Relaxed point defects in Tl2Cu2SnS4 (Ibam)

Each is one defect in a periodic cell, named by the atoms that it adds and removes. Nearby atoms may have rearranged, and its site needn't be the most stable one. Unless it was free, the lattice is the bulk crystal's, which may come from another functional.

Sn in place of one S atom (Cu12S23Sn7Tl12, charge -2), loosely relaxed in r2SCAN+rVV10:
54
Lattice="0 11.3517 0 7.8975 5.6759 -6.7381 -7.8975 5.6759 -6.7381" pbc="T T T"
S -0.7 14.535 -11.674
Sn 1.543 13.164 -11.648
S 1.426 18.526 -11.523
S -1.24 20.978 -11.508
Sn -2.111 17.025 -10.446
Sn 0.102 11.254 -10.181
Sn 2.71 17.024 -10.142
Cu -2.714 19.858 -10.11
Cu 2.611 8.787 -10.011
Cu -2.493 13.967 -10.05
Cu 0.073 19.592 -10.033
Cu 0.037 14.295 -9.488
Cu 2.499 13.926 -9.403
S -3.659 15.661 -8.874
S -4.037 9.889 -8.775
S 3.886 18.536 -8.683
S -1.347 7.256 -8.554
S -1.336 12.586 -8.631
S 1.312 9.895 -8.509
S 4.216 12.902 -8.526
S 1.39 15.789 -8.498
Tl -3.967 6.955 -7.186
Tl -1.395 9.885 -6.871
Tl -6.667 10.133 -6.922
Tl -6.596 15.757 -6.913
Tl 1.234 7.126 -6.784
Tl 1.316 12.682 -6.787
Tl -3.925 12.939 -6.811
Tl -1.356 15.689 -6.814
Tl 6.333 6.684 -6.702
Tl 6.694 12.726 -6.643
Tl 3.89 10.033 -6.523
Tl 3.998 15.404 -6.463
S -3.951 10.039 -4.965
S -1.463 7.122 -4.887
S 3.851 12.85 -4.858
S -1.307 12.943 -4.872
S -4.052 4.305 -4.785
S 1.306 4.277 -4.803
S 3.885 7.265 -4.763
S 1.193 9.909 -4.813
Cu -2.835 8.8 -3.462
Cu -0.075 3.214 -3.37
Sn -2.677 5.707 -3.391
Sn 2.595 5.75 -3.399
Cu -0.144 8.244 -3.441
Sn -0.109 11.405 -3.447
Cu -2.676 13.985 -3.39
Cu 2.634 8.94 -3.323
Cu 2.561 13.875 -3.318
S -1.322 9.843 -2.074
S 1.363 7.303 -2.005
S -1.496 4.225 -1.913
S 1.059 12.882 -1.949

Sn in place of one S atom (Cu12S23Sn7Tl12, charge -1, atomic moments summing to 0.6 μB), relaxed in r2SCAN+rVV10:
54
Lattice="0 11.3517 0 7.8975 5.6759 -6.7381 -7.8975 5.6759 -6.7381" pbc="T T T"
S -0.684 14.469 -11.811
Sn 1.587 13.243 -11.653
S 1.389 18.578 -11.559
S -1.231 9.694 -11.479
Sn -2.038 16.997 -10.366
Sn 0.148 11.282 -10.179
Sn 2.699 17.101 -10.183
Cu -2.682 8.515 -10.105
Cu -2.53 13.924 -10.1
Cu 2.607 8.854 -10.021
Cu 0.064 19.582 -10.006
Cu -0.072 14.43 -9.591
Cu 2.474 14.054 -9.299
S -4.035 9.872 -8.777
S -3.624 15.622 -8.829
S 3.851 18.567 -8.67
S -1.263 12.663 -8.644
S 4.095 12.819 -8.556
S 1.325 15.832 -8.582
S -1.349 7.283 -8.501
S 1.309 9.906 -8.495
Tl -4.001 6.904 -7.251
Tl -6.637 10.243 -6.962
Tl -1.428 9.924 -6.857
Tl -3.865 12.942 -6.893
Tl -6.564 15.655 -6.857
Tl 6.252 6.586 -6.765
Tl 1.237 7.167 -6.768
Tl 1.275 12.663 -6.652
Tl 6.671 12.754 -6.692
Tl -1.32 15.709 -6.704
Tl 3.915 10.023 -6.564
Tl 3.967 15.338 -6.464
S -1.508 7.15 -4.915
S -3.962 10.024 -4.913
S 1.321 4.219 -4.795
S -4.018 4.265 -4.82
S 3.89 7.24 -4.795
S 1.198 9.903 -4.79
S 3.946 12.788 -4.813
S -1.324 12.883 -4.806
Cu -0.139 8.207 -3.478
Sn -2.687 5.709 -3.429
Sn 2.61 5.725 -3.417
Cu -2.845 8.793 -3.402
Cu 2.704 8.974 -3.357
Sn -0.111 11.354 -3.383
Cu -2.685 13.999 -3.372
Cu -0.085 3.186 -3.344
Cu 2.568 13.815 -3.343
S 1.383 7.299 -2.046
S -1.301 9.752 -2.013
S -1.488 4.27 -1.927
S 1.05 12.887 -1.92

Sn in place of one Cu atom (Cu11S24Sn7Tl12, charge +3), loosely relaxed in r2SCAN+rVV10:
54
Lattice="0 11.3517 0 7.8975 5.6759 -6.7381 -7.8975 5.6759 -6.7381" pbc="T T T"
S -1.305 15.729 -11.666
S 1.416 18.481 -11.56
S -1.197 21.115 -11.616
S 1.295 12.838 -11.396
Cu 3.092 13.666 -10.274
Cu -2.63 8.781 -10.118
Cu 2.569 8.798 -10.1
Sn -0.032 11.149 -10.103
Sn 0.031 14.507 -10.11
Sn -2.671 17.073 -10.074
Sn 2.724 17.076 -10.136
Cu -0.008 19.476 -10.126
Cu -3.113 13.733 -10.01
S -1.321 12.892 -8.843
S -3.939 9.983 -8.725
S -3.78 15.472 -8.66
S 3.872 18.548 -8.665
S 1.202 9.828 -8.586
S -1.423 18.524 -8.646
S 3.993 12.75 -8.486
S 1.334 15.752 -8.542
Tl -6.558 9.95 -7.047
Tl 6.478 7.046 -6.901
Tl -6.526 15.611 -6.861
Tl -3.955 7.035 -6.804
Tl 3.818 9.954 -6.754
Tl 6.715 12.797 -6.838
Tl 1.202 7.171 -6.691
Tl -3.955 12.792 -6.665
Tl 4.082 15.605 -6.665
Tl -1.433 9.948 -6.607
Tl 1.406 12.708 -6.615
Tl -1.262 15.667 -6.409
S 3.913 7.049 -5.021
S 1.431 4.138 -4.807
S -3.961 4.27 -4.769
S -1.411 7.115 -4.778
S -4.098 9.768 -4.798
S 1.24 9.891 -4.802
S -1.287 12.818 -4.834
S 4.03 12.805 -4.834
Cu -2.422 8.934 -3.562
Sn 2.663 5.716 -3.462
Cu 0.007 8.195 -3.389
Sn 0.003 11.398 -3.378
Cu -2.639 13.949 -3.407
Cu 2.684 13.917 -3.355
Cu 0.015 3.162 -3.34
Sn -2.684 5.689 -3.289
Cu 2.399 9.014 -3.101
S 1.414 7.144 -1.962
S -1.413 4.167 -1.916
S -1.259 9.933 -1.933
S 1.294 12.825 -1.923

Sn in place of one Cu atom (Cu11S24Sn7Tl12, charge +1), loosely relaxed in r2SCAN+rVV10:
54
Lattice="0 11.3517 0 7.8975 5.6759 -6.7381 -7.8975 5.6759 -6.7381" pbc="T T T"
S 1.391 12.434 -11.77
S -1.767 15.62 -11.728
S -1.285 9.784 -11.506
S 1.444 18.342 -11.469
Cu 2.968 13.528 -10.621
Sn 0.397 14.764 -10.445
Sn -0.008 11.294 -10.171
Cu -2.853 13.92 -10.181
Cu 0.012 19.528 -10.187
Cu 2.569 8.802 -10.083
Sn -2.812 17.056 -10.098
Cu -2.686 8.791 -10.01
Sn 2.832 17.071 -9.935
S -1.065 13.15 -8.973
S 4.013 7.354 -8.672
S 1.123 9.847 -8.654
S 3.97 12.866 -8.713
S -1.405 18.448 -8.74
S -4 9.981 -8.603
S -3.886 15.508 -8.608
S 1.479 15.915 -8.273
Tl -6.584 9.976 -6.867
Tl -3.905 7.043 -6.832
Tl 6.46 7.014 -6.793
Tl 3.691 10.08 -6.828
Tl 1.379 12.859 -6.759
Tl 1.248 7.201 -6.727
Tl -3.878 12.746 -6.691
Tl 6.609 12.7 -6.685
Tl -6.577 15.474 -6.749
Tl -1.366 9.896 -6.608
Tl 4.054 15.594 -6.583
Tl -1.277 15.665 -6.609
S 3.818 7.062 -4.887
S -1.172 12.773 -4.901
S -3.885 4.173 -4.781
S -1.339 7.085 -4.768
S -4.045 9.84 -4.751
S 3.88 12.902 -4.757
S 1.329 4.168 -4.746
S 1.251 9.831 -4.742
Cu -2.558 13.907 -3.571
Cu -2.516 8.797 -3.453
Sn 2.591 5.679 -3.377
Sn 0.028 11.366 -3.361
Sn -2.642 5.641 -3.323
Cu -0.005 8.203 -3.293
Cu 0.004 3.151 -3.222
Cu 2.513 8.808 -3.179
Cu 2.617 13.961 -3.194
S 1.37 7.094 -1.858
S -1.278 9.929 -1.931
S 1.21 12.815 -1.852
S -1.408 4.216 -1.843

Sn in place of one Tl atom (Cu12S24Sn7Tl11, charge +1), loosely relaxed in r2SCAN+rVV10:
54
Lattice="0 11.3517 0 7.8975 5.6759 -6.7381 -7.8975 5.6759 -6.7381" pbc="T T T"
S -1.204 9.812 -11.567
S 1.251 12.773 -11.608
S -1.315 15.496 -11.615
S 1.338 18.325 -11.615
Cu 2.618 13.91 -10.2
Sn -2.556 17.039 -10.156
Cu 0.095 19.533 -10.153
Cu -2.599 8.815 -10.085
Sn 0.002 11.331 -10.138
Cu 0.029 14.476 -10.114
Cu -2.69 13.812 -9.974
Sn 2.691 17.046 -10.029
Cu 2.827 8.961 -9.846
S 1.16 9.795 -8.677
S 3.973 12.816 -8.743
S -1.144 12.856 -8.67
S 1.411 15.54 -8.656
S -3.82 15.559 -8.736
S -1.341 18.484 -8.697
S -4.028 9.812 -8.641
S 3.889 18.558 -8.633
Tl 6.477 12.964 -6.987
Tl -4.059 7.109 -6.834
Tl 6.564 7.077 -6.828
Tl -3.785 12.743 -6.755
Tl -6.479 15.669 -6.754
Tl -1.252 15.696 -6.759
Tl -1.405 9.926 -6.719
Tl 3.802 10.035 -6.707
Tl 1.374 12.831 -6.713
Tl 1.257 7.028 -6.644
Tl 4.038 15.701 -6.609
Sn -6.948 10.454 -6.301
S -4.189 9.891 -4.909
S 4.052 12.795 -4.859
S -3.894 4.095 -4.83
S 1.396 4.203 -4.802
S -1.42 7.113 -4.826
S 3.905 7.085 -4.761
S 1.214 9.761 -4.821
S -1.221 12.805 -4.834
Cu -2.705 8.775 -3.555
Sn -2.673 5.618 -3.405
Cu 2.671 8.788 -3.408
Sn 0.022 11.307 -3.413
Cu 2.7 13.875 -3.386
Cu 0.032 3.131 -3.338
Sn 2.616 5.642 -3.296
Cu -0.036 8.152 -3.333
Cu -2.525 13.864 -3.319
S -1.376 9.88 -2.06
S 1.237 12.816 -1.984
S -1.37 4.222 -1.921
S 1.388 7.146 -1.87
